Relaxed structures from a DFT study of SiPh(OMe)3 adsorbed on TiN(111), with a full layer of O in the places of the next N, and H on one O in three

They can include metastable forms and reference structures, such as a clean host or a free molecule. Learned potentials proposed many of the starting structures, and made any amorphous part.

A slab (C9H21N63O45SiTi84), relaxed in r2SCAN+rVV10 with the first 84 atoms held:
223
Lattice="13.6884 0 0 -6.8442 11.8545 0 0 0 34" pbc="T T F"
O 4.563 0 5
O 1.629 0.565 5
O 12.385 1.129 5
O 9.452 1.694 5
O 6.518 2.258 5
O 3.585 2.822 5
O 0.652 3.387 5
O -2.281 3.951 5
O 8.474 4.516 5
O 5.541 5.08 5
O 2.607 5.645 5
O -0.326 6.21 5
O -3.259 6.774 5
O 7.496 7.338 5
O 4.563 7.903 5
O 1.63 8.467 5
O -1.304 9.032 5
O -4.237 9.597 5
O 6.518 10.161 5
O 3.585 10.726 5
O 0.652 11.29 5
Ti 9.126 0 5.95
Ti 6.192 0.565 5.95
Ti 3.259 1.129 5.95
Ti 0.326 1.694 5.95
Ti 11.081 2.258 5.95
Ti 8.148 2.822 5.95
Ti 5.215 3.387 5.95
Ti 2.281 3.951 5.95
Ti -0.652 4.516 5.95
Ti 10.103 5.08 5.95
Ti 7.17 5.645 5.95
Ti 4.237 6.21 5.95
Ti 1.304 6.774 5.95
Ti -1.63 7.338 5.95
Ti -4.563 7.903 5.95
Ti 6.192 8.467 5.95
Ti 3.259 9.032 5.95
Ti 0.326 9.597 5.95
Ti -2.607 10.161 5.95
Ti -5.541 10.726 5.95
Ti 5.215 11.29 5.95
N 0 0 7.17
N 10.755 0.565 7.17
N 7.822 1.129 7.17
N 4.889 1.694 7.17
N 1.956 2.258 7.17
N -0.978 2.822 7.17
N 9.777 3.387 7.17
N 6.844 3.951 7.17
N 3.911 4.516 7.17
N 0.978 5.08 7.17
N -1.956 5.645 7.17
N 8.8 6.21 7.17
N 5.867 6.774 7.17
N 2.933 7.338 7.17
N 0 7.903 7.17
N -2.933 8.467 7.17
N 7.822 9.032 7.17
N 4.889 9.597 7.17
N 1.956 10.161 7.17
N -0.978 10.726 7.17
N -3.911 11.29 7.17
Ti 4.563 0 8.389
Ti 1.629 0.565 8.389
Ti 12.385 1.129 8.389
Ti 9.452 1.694 8.389
Ti 6.518 2.258 8.389
Ti 3.585 2.822 8.389
Ti 0.652 3.387 8.389
Ti -2.281 3.951 8.389
Ti 8.474 4.516 8.389
Ti 5.541 5.08 8.389
Ti 2.607 5.645 8.389
Ti -0.326 6.21 8.389
Ti -3.259 6.774 8.389
Ti 7.496 7.338 8.389
Ti 4.563 7.903 8.389
Ti 1.63 8.467 8.389
Ti -1.304 9.032 8.389
Ti -4.237 9.597 8.389
Ti 6.518 10.161 8.389
Ti 3.585 10.726 8.389
Ti 0.652 11.29 8.389
N 9.126 0 9.613
N 6.2 0.563 9.611
N 3.259 1.124 9.611
N 0.325 1.695 9.613
N 11.089 2.257 9.613
N 8.152 2.818 9.61
N 5.212 3.388 9.61
N 2.288 3.952 9.613
N -0.648 4.512 9.614
N 10.103 5.082 9.612
N 7.177 5.647 9.612
N 4.238 6.206 9.613
N 1.303 6.775 9.614
N -1.622 7.339 9.614
N -4.561 7.9 9.611
N 6.19 8.47 9.613
N 3.265 9.032 9.616
N 0.328 9.592 9.613
N -2.608 10.162 9.612
N -5.535 10.726 9.612
N 5.215 11.286 9.613
Ti 10.759 0.561 10.837
Ti 4.892 1.688 10.826
Ti 1.959 2.256 10.834
Ti 9.786 3.385 10.832
Ti 6.85 3.95 10.823
Ti 0.987 5.076 10.84
Ti -1.948 5.642 10.834
Ti 5.871 6.773 10.832
Ti 2.938 7.336 10.839
Ti -2.927 8.464 10.832
Ti 7.825 9.033 10.833
Ti 1.96 10.159 10.839
Ti -0.975 10.724 10.836
Ti -3.908 11.287 10.85
Ti -6.841 11.851 10.834
Ti 7.828 1.127 10.85
Ti -0.973 2.821 10.852
Ti 3.916 4.515 10.853
Ti 8.805 6.21 10.851
Ti 0.007 7.902 10.854
Ti 4.894 9.596 10.853
N 1.641 0.553 12.066
N 12.392 1.139 12.069
N 9.444 1.685 12.067
N 6.53 2.248 12.053
N 3.587 2.83 12.063
N 0.65 3.382 12.073
N -2.266 3.941 12.067
N 8.479 4.527 12.061
N 5.535 5.077 12.062
N 2.623 5.632 12.074
N -0.319 6.219 12.071
N -3.265 6.768 12.064
N 7.507 7.328 12.065
N 4.568 7.91 12.072
N 1.621 8.462 12.071
N -1.291 9.02 12.068
N -4.231 9.606 12.066
N 6.507 10.154 12.068
N 3.592 10.72 12.076
N 0.662 11.3 12.07
N -2.29 11.847 12.063
Ti 6.127 0.539 13.241
Ti 3.284 1.202 13.24
Ti 0.394 1.638 13.246
Ti 8.167 2.894 13.238
Ti 5.274 3.333 13.227
Ti 10.167 5.027 13.245
Ti -4.547 7.978 13.246
Ti 6.258 8.409 13.249
Ti -2.544 10.105 13.244
Ti -5.618 10.695 13.246
Ti 11.005 2.232 13.25
Ti 2.215 3.926 13.27
Ti -0.634 4.593 13.251
Ti 7.096 5.61 13.251
Ti 4.251 6.278 13.262
Ti 1.371 6.719 13.251
Ti -1.708 7.31 13.253
Ti 3.183 9.006 13.252
Ti 0.343 9.676 13.252
Ti 5.233 11.369 13.251
Ti 2.339 11.809 13.274
O 10.765 0.564 14.275
O 4.895 1.688 14.268
O 1.966 2.247 14.273
O 9.781 3.385 14.265
O 6.844 3.938 14.263
O 0.983 5.075 14.277
O -1.951 5.641 14.275
O 8.803 6.202 14.343
O 5.876 6.768 14.27
O 2.941 7.338 14.274
O -2.929 8.464 14.275
O 7.829 9.028 14.274
O 1.959 10.158 14.278
O -0.977 10.724 14.27
O -6.836 11.851 14.272
O 7.813 1.153 14.37
O -0.972 2.817 14.383
O 3.942 4.506 14.377
O 0.004 7.899 14.383
O 4.893 9.593 14.384
O -3.908 11.284 14.383
H 7.649 1.369 15.313
H -0.976 2.805 15.345
H 4.165 4.38 15.323
H 8.823 6.217 15.313
H 0.014 7.891 15.345
H 4.883 9.598 15.346
H -3.937 11.252 15.343
H 3.462 2 16.318
H 5.449 0.246 16.526
O 6.845 1.756 16.83
H 0.262 11.575 16.84
O 4.72 3.558 16.854
H 2.677 3.419 17.026
C 6.34 0.44 17.126
C 3.545 2.764 17.091
H 5.753 6.018 17.209
H 7.28 7.951 17.236
H 9.125 3.359 17.337
C 8.713 4.362 17.348
C 7.325 4.545 17.312
C 6.823 5.852 17.279
C 7.68 6.946 17.298
H -3.959 7.599 17.34
H -3.042 5.3 17.357
C 9.574 5.453 17.366
C 9.058 6.749 17.352
Si 6.182 3.111 17.471
H 3.583 2.303 18.081
H 6.122 0.348 18.19
O 5.936 2.7 19.04
H 4.447 4.026 19.652
C 5.414 3.628 19.978
H 6.103 4.465 20.125
H 5.279 3.11 20.927

A slab (C9H21N63O45SiTi84), relaxed in r2SCAN+rVV10 with the first 84 atoms held:
223
Lattice="13.6884 0 0 -6.8442 11.8545 0 0 0 34" pbc="T T F"
O 4.563 0 5
O 1.629 0.565 5
O 12.385 1.129 5
O 9.452 1.694 5
O 6.518 2.258 5
O 3.585 2.822 5
O 0.652 3.387 5
O -2.281 3.951 5
O 8.474 4.516 5
O 5.541 5.08 5
O 2.607 5.645 5
O -0.326 6.21 5
O -3.259 6.774 5
O 7.496 7.338 5
O 4.563 7.903 5
O 1.63 8.467 5
O -1.304 9.032 5
O -4.237 9.597 5
O 6.518 10.161 5
O 3.585 10.726 5
O 0.652 11.29 5
Ti 9.126 0 5.95
Ti 6.192 0.565 5.95
Ti 3.259 1.129 5.95
Ti 0.326 1.694 5.95
Ti 11.081 2.258 5.95
Ti 8.148 2.822 5.95
Ti 5.215 3.387 5.95
Ti 2.281 3.951 5.95
Ti -0.652 4.516 5.95
Ti 10.103 5.08 5.95
Ti 7.17 5.645 5.95
Ti 4.237 6.21 5.95
Ti 1.304 6.774 5.95
Ti -1.63 7.338 5.95
Ti -4.563 7.903 5.95
Ti 6.192 8.467 5.95
Ti 3.259 9.032 5.95
Ti 0.326 9.597 5.95
Ti -2.607 10.161 5.95
Ti -5.541 10.726 5.95
Ti 5.215 11.29 5.95
N 0 0 7.17
N 10.755 0.565 7.17
N 7.822 1.129 7.17
N 4.889 1.694 7.17
N 1.956 2.258 7.17
N -0.978 2.822 7.17
N 9.777 3.387 7.17
N 6.844 3.951 7.17
N 3.911 4.516 7.17
N 0.978 5.08 7.17
N -1.956 5.645 7.17
N 8.8 6.21 7.17
N 5.867 6.774 7.17
N 2.933 7.338 7.17
N 0 7.903 7.17
N -2.933 8.467 7.17
N 7.822 9.032 7.17
N 4.889 9.597 7.17
N 1.956 10.161 7.17
N -0.978 10.726 7.17
N -3.911 11.29 7.17
Ti 4.563 0 8.389
Ti 1.629 0.565 8.389
Ti 12.385 1.129 8.389
Ti 9.452 1.694 8.389
Ti 6.518 2.258 8.389
Ti 3.585 2.822 8.389
Ti 0.652 3.387 8.389
Ti -2.281 3.951 8.389
Ti 8.474 4.516 8.389
Ti 5.541 5.08 8.389
Ti 2.607 5.645 8.389
Ti -0.326 6.21 8.389
Ti -3.259 6.774 8.389
Ti 7.496 7.338 8.389
Ti 4.563 7.903 8.389
Ti 1.63 8.467 8.389
Ti -1.304 9.032 8.389
Ti -4.237 9.597 8.389
Ti 6.518 10.161 8.389
Ti 3.585 10.726 8.389
Ti 0.652 11.29 8.389
N 9.126 0.001 9.612
N 6.199 0.564 9.613
N 3.261 1.125 9.613
N 0.326 1.697 9.614
N 11.089 2.259 9.614
N 8.152 2.817 9.611
N 5.212 3.387 9.611
N 2.287 3.952 9.613
N -0.65 4.512 9.615
N 10.104 5.081 9.613
N 7.178 5.644 9.61
N 4.237 6.205 9.61
N 1.301 6.775 9.613
N -1.624 7.338 9.614
N -4.56 7.899 9.612
N 6.192 8.47 9.611
N 3.266 9.033 9.611
N 0.327 9.591 9.612
N -2.609 10.162 9.614
N -5.533 10.727 9.614
N 5.218 11.287 9.611
Ti 0.008 0.001 10.834
Ti 10.762 0.564 10.833
Ti 7.829 1.126 10.85
Ti 4.895 1.689 10.836
Ti 1.961 2.26 10.841
Ti 9.785 3.383 10.835
Ti 6.85 3.946 10.826
Ti 0.983 5.076 10.837
Ti -1.953 5.643 10.839
Ti 5.872 6.771 10.823
Ti 2.936 7.338 10.832
Ti -2.929 8.462 10.838
Ti 7.828 9.032 10.831
Ti 1.96 10.157 10.832
Ti -0.975 10.723 10.834
Ti -0.972 2.821 10.854
Ti 3.916 4.514 10.851
Ti 8.806 6.208 10.853
Ti 0.004 7.901 10.853
Ti 4.895 9.597 10.851
Ti -3.906 11.291 10.852
N 1.644 0.554 12.071
N 12.393 1.141 12.069
N 9.445 1.687 12.067
N 6.532 2.247 12.064
N 3.588 2.835 12.07
N 0.651 3.385 12.076
N -2.271 3.944 12.074
N 8.483 4.522 12.063
N 5.534 5.075 12.053
N 2.619 5.632 12.068
N -0.321 6.22 12.071
N -3.27 6.766 12.072
N 7.508 7.332 12.061
N 4.571 7.913 12.061
N 1.621 8.462 12.066
N -1.291 9.021 12.069
N -4.232 9.604 12.071
N 6.513 10.155 12.065
N 3.599 10.715 12.063
N 0.658 11.299 12.067
N -2.289 11.848 12.067
Ti 6.117 0.535 13.248
Ti 0.392 1.64 13.248
Ti 8.161 2.901 13.245
Ti 5.271 3.34 13.236
Ti 7.102 5.614 13.229
Ti 4.255 6.282 13.239
Ti 1.371 6.722 13.247
Ti 6.256 8.408 13.247
Ti 3.186 9.004 13.249
Ti 0.347 9.673 13.25
Ti -2.54 10.108 13.247
Ti 5.235 11.366 13.247
Ti 2.351 11.798 13.243
Ti 3.281 1.207 13.251
Ti 11.005 2.23 13.252
Ti 2.216 3.928 13.279
Ti -0.631 4.594 13.252
Ti 10.161 5.033 13.264
Ti -1.708 7.309 13.255
Ti -4.544 7.97 13.26
Ti -5.618 10.693 13.253
O 10.762 0.559 14.274
O 4.902 1.691 14.269
O 1.965 2.253 14.278
O 9.78 3.379 14.274
O 6.85 3.946 14.268
O 0.984 5.082 14.276
O -1.949 5.639 14.276
O 5.878 6.761 14.263
O 2.944 7.335 14.266
O -2.927 8.468 14.272
O 7.826 9.027 14.27
O 4.896 9.589 14.342
O 1.965 10.158 14.274
O -0.97 10.723 14.272
O -6.836 11.85 14.274
O 7.829 1.122 14.383
O -0.972 2.819 14.385
O 3.942 4.533 14.374
O 8.78 6.211 14.372
O 0.005 7.899 14.383
O -3.905 11.286 14.383
H 7.845 1.077 15.343
H -0.963 2.819 15.347
H 4.168 4.678 15.317
H 8.522 6.174 15.316
H -0.002 7.89 15.345
H 4.885 9.611 15.312
H -3.895 11.277 15.344
H 5.768 2.873 16.37
H 8.265 3.645 16.5
H 9.597 4.757 16.826
O 7.738 5.627 16.823
O 5.087 4.775 16.852
H 4.119 2.969 17.006
C 5.132 3.36 17.11
C 8.578 4.494 17.108
H 3.556 7.031 17.262
C 5.656 7.521 17.305
C 4.289 7.829 17.306
H 7.641 8.361 17.269
C 6.579 8.575 17.306
C 3.857 9.15 17.328
H 2.798 9.376 17.295
C 6.151 9.897 17.321
C 4.788 10.187 17.345
H 6.873 10.704 17.283
H 4.452 11.218 17.333
Si 6.239 5.784 17.466
H 5.5 3.161 18.119
H 8.538 4.251 18.171
O 6.453 5.36 19.037
H 4.524 4.851 19.652
C 5.395 5.429 19.981
H 5.084 6.466 20.142
H 5.755 5.018 20.923

A slab (C9H21N63O45SiTi84), relaxed in r2SCAN+rVV10 with the first 84 atoms held:
223
Lattice="13.6884 0 0 -6.8442 11.8545 0 0 0 34" pbc="T T F"
O 4.563 0 5
O 1.629 0.565 5
O 12.385 1.129 5
O 9.452 1.694 5
O 6.518 2.258 5
O 3.585 2.822 5
O 0.652 3.387 5
O -2.281 3.951 5
O 8.474 4.516 5
O 5.541 5.08 5
O 2.607 5.645 5
O -0.326 6.21 5
O -3.259 6.774 5
O 7.496 7.338 5
O 4.563 7.903 5
O 1.63 8.467 5
O -1.304 9.032 5
O -4.237 9.597 5
O 6.518 10.161 5
O 3.585 10.726 5
O 0.652 11.29 5
Ti 9.126 0 5.95
Ti 6.192 0.565 5.95
Ti 3.259 1.129 5.95
Ti 0.326 1.694 5.95
Ti 11.081 2.258 5.95
Ti 8.148 2.822 5.95
Ti 5.215 3.387 5.95
Ti 2.281 3.951 5.95
Ti -0.652 4.516 5.95
Ti 10.103 5.08 5.95
Ti 7.17 5.645 5.95
Ti 4.237 6.21 5.95
Ti 1.304 6.774 5.95
Ti -1.63 7.338 5.95
Ti -4.563 7.903 5.95
Ti 6.192 8.467 5.95
Ti 3.259 9.032 5.95
Ti 0.326 9.597 5.95
Ti -2.607 10.161 5.95
Ti -5.541 10.726 5.95
Ti 5.215 11.29 5.95
N 0 0 7.17
N 10.755 0.565 7.17
N 7.822 1.129 7.17
N 4.889 1.694 7.17
N 1.956 2.258 7.17
N -0.978 2.822 7.17
N 9.777 3.387 7.17
N 6.844 3.951 7.17
N 3.911 4.516 7.17
N 0.978 5.08 7.17
N -1.956 5.645 7.17
N 8.8 6.21 7.17
N 5.867 6.774 7.17
N 2.933 7.338 7.17
N 0 7.903 7.17
N -2.933 8.467 7.17
N 7.822 9.032 7.17
N 4.889 9.597 7.17
N 1.956 10.161 7.17
N -0.978 10.726 7.17
N -3.911 11.29 7.17
Ti 4.563 0 8.389
Ti 1.629 0.565 8.389
Ti 12.385 1.129 8.389
Ti 9.452 1.694 8.389
Ti 6.518 2.258 8.389
Ti 3.585 2.822 8.389
Ti 0.652 3.387 8.389
Ti -2.281 3.951 8.389
Ti 8.474 4.516 8.389
Ti 5.541 5.08 8.389
Ti 2.607 5.645 8.389
Ti -0.326 6.21 8.389
Ti -3.259 6.774 8.389
Ti 7.496 7.338 8.389
Ti 4.563 7.903 8.389
Ti 1.63 8.467 8.389
Ti -1.304 9.032 8.389
Ti -4.237 9.597 8.389
Ti 6.518 10.161 8.389
Ti 3.585 10.726 8.389
Ti 0.652 11.29 8.389
N 9.124 0.002 9.61
N 6.199 0.565 9.613
N 3.263 1.125 9.614
N 0.326 1.696 9.612
N 11.088 2.26 9.612
N 8.149 2.819 9.613
N 5.214 3.388 9.614
N 2.289 3.952 9.614
N -0.65 4.513 9.611
N 10.101 5.083 9.613
N 7.176 5.645 9.616
N 4.239 6.205 9.613
N 1.303 6.776 9.612
N -1.624 7.339 9.612
N 9.126 7.899 9.613
N 6.192 8.468 9.613
N 3.267 9.031 9.611
N 0.326 9.592 9.611
N -2.608 10.162 9.613
N -5.533 10.725 9.613
N 5.219 11.285 9.61
Ti 10.761 0.563 10.822
Ti 4.898 1.689 10.84
Ti 1.963 2.256 10.834
Ti 9.782 3.387 10.832
Ti 6.849 3.949 10.839
Ti 0.984 5.077 10.832
Ti -1.952 5.646 10.833
Ti 5.871 6.772 10.839
Ti 2.937 7.337 10.836
Ti -2.93 8.464 10.834
Ti 7.825 9.029 10.837
Ti 1.959 10.155 10.826
Ti -0.974 10.724 10.834
Ti -6.836 11.852 10.832
Ti 7.827 1.128 10.853
Ti -0.973 2.823 10.851
Ti 3.918 4.515 10.854
Ti 8.805 6.209 10.852
Ti 0.003 7.901 10.85
Ti 4.894 9.595 10.851
Ti -3.906 11.289 10.852
N 1.645 0.554 12.067
N 12.39 1.14 12.061
N 9.446 1.69 12.061
N 6.534 2.245 12.074
N 3.592 2.832 12.071
N 0.646 3.381 12.064
N -2.27 3.941 12.065
N 8.479 4.524 12.072
N 5.532 5.075 12.071
N 2.62 5.634 12.069
N -0.32 6.219 12.066
N -3.27 6.768 12.068
N 7.503 7.333 12.076
N 4.572 7.914 12.071
N 1.622 8.46 12.063
N -1.292 9.02 12.066
N -4.23 9.607 12.069
N 6.511 10.152 12.067
N 3.597 10.715 12.054
N 0.654 11.298 12.062
N -2.283 11.85 12.073
Ti 0.39 1.64 13.245
Ti -0.636 4.591 13.246
Ti 10.169 5.022 13.249
Ti 1.367 6.718 13.245
Ti -1.707 7.309 13.246
Ti 3.194 9.007 13.242
Ti 0.351 9.67 13.24
Ti -2.539 10.106 13.247
Ti 5.234 11.362 13.238
Ti 2.341 11.801 13.226
Ti 6.127 0.54 13.27
Ti 3.277 1.206 13.251
Ti 11.007 2.223 13.25
Ti 8.162 2.892 13.261
Ti 5.282 3.332 13.251
Ti 2.203 3.923 13.253
Ti 7.094 5.619 13.252
Ti 4.254 6.289 13.252
Ti -4.545 7.982 13.251
Ti 6.25 8.422 13.274
Ti -5.616 10.699 13.25
O 10.755 0.552 14.263
O 4.895 1.689 14.277
O 1.96 2.254 14.274
O -0.974 2.815 14.342
O 9.787 3.381 14.27
O 6.852 3.951 14.274
O 0.982 5.077 14.274
O -1.949 5.641 14.273
O 5.87 6.771 14.278
O 2.935 7.338 14.27
O -2.925 8.464 14.272
O 7.832 9.032 14.275
O 1.962 10.157 14.269
O -0.967 10.715 14.273
O -6.84 11.853 14.265
O 7.854 1.121 14.375
O 3.916 4.512 14.383
O 8.805 6.207 14.384
O 0.003 7.898 14.383
O 4.879 9.621 14.371
O -3.905 11.285 14.383
H 8.085 1.002 15.32
H -0.955 2.833 15.312
H 3.925 4.504 15.345
H 8.794 6.212 15.346
H -0.025 7.868 15.343
H 4.714 9.838 15.314
H -3.909 11.273 15.345
H 0.501 10.532 16.322
H 2.461 8.763 16.559
O 8.639 0.211 16.848
H 4.116 8.199 16.812
O 3.899 10.24 16.827
H 6.596 0.111 17.041
C 3.376 8.934 17.129
C 0.608 11.292 17.096
H 9.712 2.664 17.166
H -2.421 4.575 17.193
C 11.26 1.169 17.305
C 10.777 2.483 17.253
C -0.663 3.347 17.346
C -2.037 3.564 17.273
H 0.021 4.188 17.334
C 12.645 0.966 17.362
H 0.904 1.874 17.389
C -0.167 2.044 17.38
H 6.198 11.811 17.369
Si 3.253 11.605 17.465
H 0.647 10.829 18.084
H 3.193 8.838 18.2
O 3.003 11.202 19.035
H 8.38 0.698 19.648
C 9.343 0.289 19.971
H 10.044 1.117 20.109
H 2.362 11.633 20.924

A slab (C9H21N63O45SiTi84), relaxed in rev-vdW-DF2 with the first 84 atoms held:
223
Lattice="13.7076 0 0 -6.8538 11.8711 0 0 0 34.0476" pbc="T T F"
O 4.569 0 5.007
O 1.631 0.566 5.007
O 12.402 1.131 5.007
O 9.465 1.696 5.007
O 6.527 2.261 5.007
O 3.59 2.826 5.007
O 0.653 3.392 5.007
O -2.284 3.956 5.007
O 8.486 4.522 5.007
O 5.549 5.087 5.007
O 2.611 5.653 5.007
O -0.327 6.219 5.007
O -3.264 6.784 5.007
O 7.506 7.348 5.007
O 4.569 7.914 5.007
O 1.632 8.479 5.007
O -1.306 9.045 5.007
O -4.243 9.61 5.007
O 6.527 10.175 5.007
O 3.59 10.741 5.007
O 0.653 11.306 5.007
Ti 9.139 0 5.958
Ti 6.201 0.566 5.958
Ti 3.264 1.131 5.958
Ti 0.327 1.696 5.958
Ti 11.097 2.261 5.958
Ti 8.159 2.826 5.958
Ti 5.222 3.392 5.958
Ti 2.284 3.956 5.958
Ti -0.653 4.522 5.958
Ti 10.117 5.087 5.958
Ti 7.18 5.653 5.958
Ti 4.243 6.219 5.958
Ti 1.306 6.784 5.958
Ti -1.632 7.348 5.958
Ti -4.569 7.914 5.958
Ti 6.201 8.479 5.958
Ti 3.264 9.045 5.958
Ti 0.327 9.61 5.958
Ti -2.611 10.175 5.958
Ti -5.549 10.741 5.958
Ti 5.222 11.306 5.958
N 0 0 7.18
N 10.77 0.566 7.18
N 7.833 1.131 7.18
N 4.896 1.696 7.18
N 1.959 2.261 7.18
N -0.979 2.826 7.18
N 9.791 3.392 7.18
N 6.854 3.956 7.18
N 3.917 4.522 7.18
N 0.979 5.087 7.18
N -1.959 5.653 7.18
N 8.812 6.219 7.18
N 5.875 6.784 7.18
N 2.937 7.348 7.18
N 0 7.914 7.18
N -2.937 8.479 7.18
N 7.833 9.045 7.18
N 4.896 9.61 7.18
N 1.959 10.175 7.18
N -0.979 10.741 7.18
N -3.917 11.306 7.18
Ti 4.569 0 8.401
Ti 1.631 0.566 8.401
Ti 12.402 1.131 8.401
Ti 9.465 1.696 8.401
Ti 6.527 2.261 8.401
Ti 3.59 2.826 8.401
Ti 0.653 3.392 8.401
Ti -2.284 3.956 8.401
Ti 8.486 4.522 8.401
Ti 5.549 5.087 8.401
Ti 2.611 5.653 8.401
Ti -0.327 6.219 8.401
Ti -3.264 6.784 8.401
Ti 7.506 7.348 8.401
Ti 4.569 7.914 8.401
Ti 1.632 8.479 8.401
Ti -1.306 9.045 8.401
Ti -4.243 9.61 8.401
Ti 6.527 10.175 8.401
Ti 3.59 10.741 8.401
Ti 0.653 11.306 8.401
N 9.136 0.002 9.623
N 6.207 0.566 9.627
N 3.268 1.126 9.627
N 0.326 1.698 9.625
N 11.103 2.263 9.625
N 8.16 2.823 9.626
N 5.221 3.393 9.628
N 2.292 3.957 9.627
N -0.651 4.52 9.624
N 10.115 5.09 9.627
N 7.186 5.653 9.629
N 4.245 6.214 9.627
N 1.305 6.785 9.625
N -1.627 7.35 9.625
N 9.138 7.91 9.627
N 6.201 8.48 9.627
N 3.271 9.043 9.624
N 0.326 9.605 9.624
N -2.612 10.177 9.626
N -5.541 10.74 9.627
N 5.226 11.301 9.624
Ti 10.776 0.564 10.838
Ti 1.965 2.259 10.848
Ti 9.795 3.392 10.847
Ti 0.985 5.085 10.847
Ti -1.956 5.654 10.848
Ti -2.935 8.476 10.849
Ti 1.961 10.17 10.84
Ti -0.976 10.739 10.848
Ti -6.846 11.869 10.847
Ti 7.837 1.13 10.867
Ti 4.904 1.692 10.855
Ti -0.974 2.827 10.865
Ti 6.858 3.955 10.855
Ti 3.923 4.521 10.869
Ti 8.816 6.218 10.868
Ti 5.879 6.782 10.855
Ti 2.941 7.347 10.851
Ti 0.002 7.912 10.865
Ti 7.836 9.042 10.853
Ti 4.901 9.608 10.866
Ti -3.912 11.304 10.868
N 1.647 0.555 12.082
N 12.408 1.143 12.075
N 9.458 1.693 12.075
N 6.543 2.249 12.088
N 3.597 2.836 12.086
N 0.647 3.386 12.078
N -2.274 3.947 12.079
N 8.49 4.53 12.087
N 5.539 5.082 12.086
N 2.624 5.642 12.083
N -0.321 6.229 12.08
N -3.276 6.777 12.083
N 7.512 7.344 12.092
N 4.579 7.925 12.086
N 1.623 8.472 12.077
N -1.294 9.033 12.08
N -4.237 9.621 12.084
N 6.519 10.167 12.082
N 3.602 10.73 12.067
N 0.655 11.314 12.076
N -2.287 11.867 12.088
Ti 2.343 11.819 13.242
Ti 6.137 0.541 13.285
Ti 3.282 1.207 13.268
Ti 0.389 1.643 13.261
Ti 11.024 2.227 13.266
Ti 8.175 2.894 13.281
Ti 5.289 3.337 13.269
Ti 2.207 3.929 13.27
Ti -0.637 4.597 13.261
Ti 10.182 5.03 13.266
Ti 7.104 5.627 13.27
Ti 4.259 6.298 13.27
Ti 1.369 6.728 13.262
Ti -1.709 7.319 13.263
Ti -4.551 7.993 13.268
Ti 6.257 8.435 13.294
Ti 3.199 9.021 13.258
Ti 0.352 9.684 13.257
Ti -2.543 10.121 13.264
Ti -5.624 10.715 13.268
Ti 5.24 11.377 13.255
O 0.003 0 14.292
O 10.77 0.555 14.288
O 4.902 1.691 14.303
O 1.962 2.258 14.301
O 9.801 3.386 14.296
O 6.861 3.956 14.301
O 0.983 5.085 14.301
O -1.952 5.649 14.299
O 5.878 6.781 14.306
O 2.938 7.349 14.296
O -2.929 8.476 14.298
O 7.842 9.045 14.302
O 1.963 10.172 14.293
O -0.969 10.73 14.298
O 7.865 1.119 14.403
O -0.974 2.821 14.368
O 3.921 4.519 14.409
O 8.816 6.216 14.409
O 0.003 7.909 14.406
O 4.881 9.639 14.401
O -3.911 11.301 14.408
H -0.948 2.841 15.349
H 8.079 0.982 15.361
H 3.929 4.511 15.381
H 8.805 6.223 15.381
H -0.025 7.878 15.378
H 4.705 9.851 15.354
H -3.915 11.289 15.38
H 0.382 10.545 16.401
H 2.494 8.686 16.627
O 8.578 0.188 16.915
O 3.868 10.239 16.898
H 4.173 8.199 16.966
H 6.528 0.125 17.159
H 9.609 2.651 17.231
H -2.571 4.6 17.235
C 3.385 8.917 17.23
C 0.525 11.301 17.186
C 10.686 2.489 17.312
C 11.542 3.59 17.32
C 12.59 1.001 17.421
C 11.196 1.18 17.369
H 0.823 1.95 17.431
C -0.258 2.101 17.427
C -0.782 3.399 17.386
H -0.108 4.259 17.364
H 6.156 11.864 17.43
Si 3.198 11.609 17.538
H 0.579 10.823 18.176
H 3.161 8.848 18.303
O 2.954 11.2 19.121
H 8.352 0.689 19.786
C 9.328 0.266 20.083
H 10.042 1.095 20.219
H 2.355 11.611 21.039
